Relaxed crystal structures

Sc3SnN (Pm-3m), relaxed in r2SCAN:
{"group": "Pm-3m", "cell": {"a": 4.445}, "sites": [["Sc", "3c", 0, 0.5, 0.5], ["Sn", "1a", 0, 0, 0], ["N", "1b", 0.5, 0.5, 0.5]]}

Sc3PbO (Pm-3m), relaxed in r2SCAN:
{"group": "Pm-3m", "cell": {"a": 4.462}, "sites": [["Sc", "3c", 0, 0.5, 0.5], ["Pb", "1a", 0, 0, 0], ["O", "1b", 0.5, 0.5, 0.5]]}

Sc3AgN (Pm-3m), relaxed in r2SCAN:
{"group": "Pm-3m", "cell": {"a": 4.422}, "sites": [["Sc", "3c", 0, 0.5, 0.5], ["Ag", "1a", 0, 0, 0], ["N", "1b", 0.5, 0.5, 0.5]]}

Sc3AgO (Pm-3m), relaxed in r2SCAN:
{"group": "Pm-3m", "cell": {"a": 4.388}, "sites": [["Sc", "3c", 0, 0.5, 0.5], ["Ag", "1a", 0, 0, 0], ["O", "1b", 0.5, 0.5, 0.5]]}

Sc3PdO (Pm-3m), relaxed in r2SCAN:
{"group": "Pm-3m", "cell": {"a": 4.342}, "sites": [["Sc", "3c", 0, 0.5, 0.5], ["Pd", "1a", 0, 0, 0], ["O", "1b", 0.5, 0.5, 0.5]]}

Sc3CdO (Pm-3m), relaxed in r2SCAN:
{"group": "Pm-3m", "cell": {"a": 4.426}, "sites": [["Sc", "3c", 0, 0.5, 0.5], ["Cd", "1a", 0, 0, 0], ["O", "1b", 0.5, 0.5, 0.5]]}

BaSc3N (Pm-3m), relaxed in r2SCAN:
{"group": "Pm-3m", "cell": {"a": 4.732}, "sites": [["Sc", "3c", 0, 0.5, 0.5], ["Ba", "1a", 0, 0, 0], ["N", "1b", 0.5, 0.5, 0.5]]}

Sc3ZnO (Pm-3m), relaxed in r2SCAN:
{"group": "Pm-3m", "cell": {"a": 4.346}, "sites": [["Sc", "3c", 0, 0.5, 0.5], ["Zn", "1a", 0, 0, 0], ["O", "1b", 0.5, 0.5, 0.5]]}
